Relaxed structures from a DFT study of SiHCl adsorbed on Ru/Si-terminated CsCl-type RuSi(110)

They can include metastable forms and reference structures, such as a clean host or a free molecule. Learned potentials proposed many of the starting structures, and made any amorphous part.

A slab (ClHRu32Si33), relaxed in rev-vdW-DF2 with the first 32 atoms held:
67
Lattice="10.1525 0 0 -3.3842 9.5719 0 0 0 22.5" pbc="T T F"
Ru 0.846 1.196 6
Si 3.384 1.196 6
Ru 5.922 1.196 6
Si 8.46 1.196 6
Si 0 3.59 6
Ru 2.538 3.59 6
Si 5.076 3.59 6
Ru 7.614 3.59 6
Ru -0.846 5.982 6
Si 1.692 5.982 6
Ru 4.23 5.982 6
Si 6.768 5.982 6
Si -1.692 8.375 6
Ru 0.846 8.375 6
Si 3.384 8.375 6
Ru 5.922 8.375 6
Si 0 0 8.072
Ru 2.538 0 8.072
Si 5.076 0 8.072
Ru 7.614 0 8.072
Ru -0.846 2.393 8.072
Si 1.692 2.393 8.072
Ru 4.23 2.393 8.072
Si 6.768 2.393 8.072
Si -1.692 4.786 8.072
Ru 0.846 4.786 8.072
Si 3.384 4.786 8.072
Ru 5.922 4.786 8.072
Ru -2.538 7.179 8.072
Si 0 7.179 8.072
Ru 2.538 7.179 8.072
Si 5.076 7.179 8.072
Ru 0.843 1.202 10.082
Si 3.364 1.158 10.145
Ru 5.912 1.205 10.107
Ru 2.567 3.575 10.144
Ru 7.576 3.619 10.132
Ru -0.854 5.986 10.083
Ru 0.842 8.379 10.081
Ru 5.917 8.373 10.083
Si 8.468 1.189 10.18
Si -0.005 3.589 10.177
Si 5.078 3.57 10.19
Ru 4.284 5.94 10.165
Si 1.671 5.995 10.175
Si 6.796 6.016 10.163
Si -1.693 8.382 10.17
Si 3.381 8.379 10.177
Ru 2.532 0.017 12.115
Ru -0.826 2.39 12.122
Ru 0.793 4.796 12.12
Ru -2.532 7.212 12.118
Ru 2.514 7.221 12.117
Ru 4.243 9.544 12.125
Si 6.837 2.32 12.207
Ru 4.285 2.378 12.2
Si 3.239 4.872 12.213
Si -0.004 0.013 12.282
Si 5.08 0.016 12.324
Si 1.695 2.402 12.275
Si -1.686 4.788 12.281
Ru 5.986 4.777 12.299
Si 0.004 7.191 12.275
Si 5.078 7.182 12.256
Si 4.689 3.735 13.981
H 6.114 4.857 13.991
Cl 4.316 4.08 15.971

A slab (ClHRu32Si33), relaxed in rev-vdW-DF2 with the first 32 atoms held:
67
Lattice="10.1525 0 0 -3.3842 9.5719 0 0 0 22.5" pbc="T T F"
Ru 0.846 1.196 6
Si 3.384 1.196 6
Ru 5.922 1.196 6
Si 8.46 1.196 6
Si 0 3.59 6
Ru 2.538 3.59 6
Si 5.076 3.59 6
Ru 7.614 3.59 6
Ru -0.846 5.982 6
Si 1.692 5.982 6
Ru 4.23 5.982 6
Si 6.768 5.982 6
Si -1.692 8.375 6
Ru 0.846 8.375 6
Si 3.384 8.375 6
Ru 5.922 8.375 6
Si 0 0 8.072
Ru 2.538 0 8.072
Si 5.076 0 8.072
Ru 7.614 0 8.072
Ru -0.846 2.393 8.072
Si 1.692 2.393 8.072
Ru 4.23 2.393 8.072
Si 6.768 2.393 8.072
Si -1.692 4.786 8.072
Ru 0.846 4.786 8.072
Si 3.384 4.786 8.072
Ru 5.922 4.786 8.072
Ru -2.538 7.179 8.072
Si 0 7.179 8.072
Ru 2.538 7.179 8.072
Si 5.076 7.179 8.072
Ru 0.844 1.199 10.088
Ru 5.937 1.19 10.109
Ru 2.535 3.591 10.088
Ru 7.618 3.587 10.089
Ru -0.843 5.98 10.089
Ru 4.214 5.989 10.109
Ru 0.857 8.364 10.109
Ru 5.91 8.388 10.109
Si 3.375 1.203 10.179
Si 8.482 1.226 10.15
Si 0 3.589 10.191
Si 5.076 3.588 10.184
Si 1.671 5.953 10.15
Si 6.78 5.974 10.177
Si -1.691 8.376 10.184
Si 3.381 8.377 10.221
Ru 2.515 0.007 12.126
Ru 4.216 2.412 12.126
Ru 9.297 2.378 12.124
Ru 0.858 4.8 12.124
Ru 5.939 4.769 12.125
Ru -2.516 7.169 12.125
Si 5.022 0.038 12.206
Si 5.135 7.138 12.184
Ru 2.549 7.196 12.203
Ru 4.217 9.556 12.204
Si 1.686 2.398 12.264
Si 6.754 2.367 12.311
Si -1.683 4.78 12.27
Si 3.403 4.818 12.317
Si 0.02 7.201 12.311
Si 6.744 9.544 12.317
Si 3.448 8.331 14.165
H 4.4 7.658 15.109
Cl 2.139 9.255 15.524

A slab (ClHRu32Si33), relaxed in rev-vdW-DF2 with the first 32 atoms held:
67
Lattice="10.1525 0 0 -3.3842 9.5719 0 0 0 22.5" pbc="T T F"
Ru 0.846 1.196 6
Si 3.384 1.196 6
Ru 5.922 1.196 6
Si 8.46 1.196 6
Si 0 3.59 6
Ru 2.538 3.59 6
Si 5.076 3.59 6
Ru 7.614 3.59 6
Ru -0.846 5.982 6
Si 1.692 5.982 6
Ru 4.23 5.982 6
Si 6.768 5.982 6
Si -1.692 8.375 6
Ru 0.846 8.375 6
Si 3.384 8.375 6
Ru 5.922 8.375 6
Si 0 0 8.072
Ru 2.538 0 8.072
Si 5.076 0 8.072
Ru 7.614 0 8.072
Ru -0.846 2.393 8.072
Si 1.692 2.393 8.072
Ru 4.23 2.393 8.072
Si 6.768 2.393 8.072
Si -1.692 4.786 8.072
Ru 0.846 4.786 8.072
Si 3.384 4.786 8.072
Ru 5.922 4.786 8.072
Ru -2.538 7.179 8.072
Si 0 7.179 8.072
Ru 2.538 7.179 8.072
Si 5.076 7.179 8.072
Ru 0.858 1.184 10.11
Ru 5.911 1.208 10.109
Ru 2.554 3.583 10.109
Ru 7.611 3.592 10.089
Ru -0.85 5.985 10.089
Ru 4.233 5.981 10.088
Si -1.713 8.346 10.15
Ru 0.832 8.382 10.109
Ru 5.925 8.373 10.089
Si 3.387 1.194 10.221
Si 8.46 1.196 10.184
Si -0.011 3.598 10.177
Si 5.097 3.619 10.15
Si 1.693 5.983 10.184
Si 6.768 5.983 10.191
Si 3.394 8.369 10.179
Ru 9.285 2.403 12.125
Ru 0.829 4.804 12.125
Ru 5.911 4.772 12.125
Ru -2.528 7.194 12.125
Ru 2.553 7.159 12.126
Ru 4.253 9.565 12.126
Ru 2.552 0.016 12.203
Si 1.635 2.435 12.185
Ru 4.219 2.375 12.204
Si 1.746 9.533 12.205
Si 0.024 0.028 12.317
Si 6.749 2.372 12.311
Si 3.365 4.753 12.318
Si 8.451 4.792 12.27
Si 0.014 7.205 12.312
Si 5.083 7.175 12.264
Si 3.324 1.239 14.166
H 2.369 1.904 15.112
Cl 4.634 0.313 15.521

A slab (ClHRu32Si33), relaxed in rev-vdW-DF2 with the first 32 atoms held:
67
Lattice="10.1525 0 0 -3.3842 9.5719 0 0 0 22.5" pbc="T T F"
Ru 0.846 1.196 6
Si 3.384 1.196 6
Ru 5.922 1.196 6
Si 8.46 1.196 6
Si 0 3.59 6
Ru 2.538 3.59 6
Si 5.076 3.59 6
Ru 7.614 3.59 6
Ru -0.846 5.982 6
Si 1.692 5.982 6
Ru 4.23 5.982 6
Si 6.768 5.982 6
Si -1.692 8.375 6
Ru 0.846 8.375 6
Si 3.384 8.375 6
Ru 5.922 8.375 6
Si 0 0 8.072
Ru 2.538 0 8.072
Si 5.076 0 8.072
Ru 7.614 0 8.072
Ru -0.846 2.393 8.072
Si 1.692 2.393 8.072
Ru 4.23 2.393 8.072
Si 6.768 2.393 8.072
Si -1.692 4.786 8.072
Ru 0.846 4.786 8.072
Si 3.384 4.786 8.072
Ru 5.922 4.786 8.072
Ru -2.538 7.179 8.072
Si 0 7.179 8.072
Ru 2.538 7.179 8.072
Si 5.076 7.179 8.072
Ru 0.845 1.196 10.086
Ru 5.938 1.185 10.111
Ru 2.549 3.586 10.087
Ru 7.618 3.582 10.087
Ru -0.842 5.977 10.086
Ru 4.196 6.017 10.149
Ru 0.854 8.367 10.099
Ru 5.9 8.391 10.13
Si 3.382 1.2 10.182
Si 8.461 1.205 10.192
Si 0.002 3.585 10.172
Si 5.078 3.587 10.181
Si 1.661 5.956 10.15
Si 6.785 5.973 10.174
Si -1.685 8.377 10.177
Si 3.382 8.396 10.206
Ru 2.521 0.011 12.124
Ru -0.828 2.405 12.122
Ru 4.235 2.398 12.133
Ru 0.867 4.769 12.116
Ru 5.945 4.768 12.117
Ru -2.487 7.176 12.12
Si 0.019 0.013 12.24
Si 5.024 0.013 12.232
Ru 7.601 0.013 12.195
Si 3.399 4.784 12.235
Si 5.201 7.129 12.22
Ru 2.478 7.221 12.201
Si 1.703 2.387 12.28
Si 6.777 2.406 12.26
Si -1.678 4.794 12.269
Si 0.013 7.186 12.301
Si 3.637 7.373 14.175
Cl 4.115 9.332 14.92
H 4.062 6.518 15.329
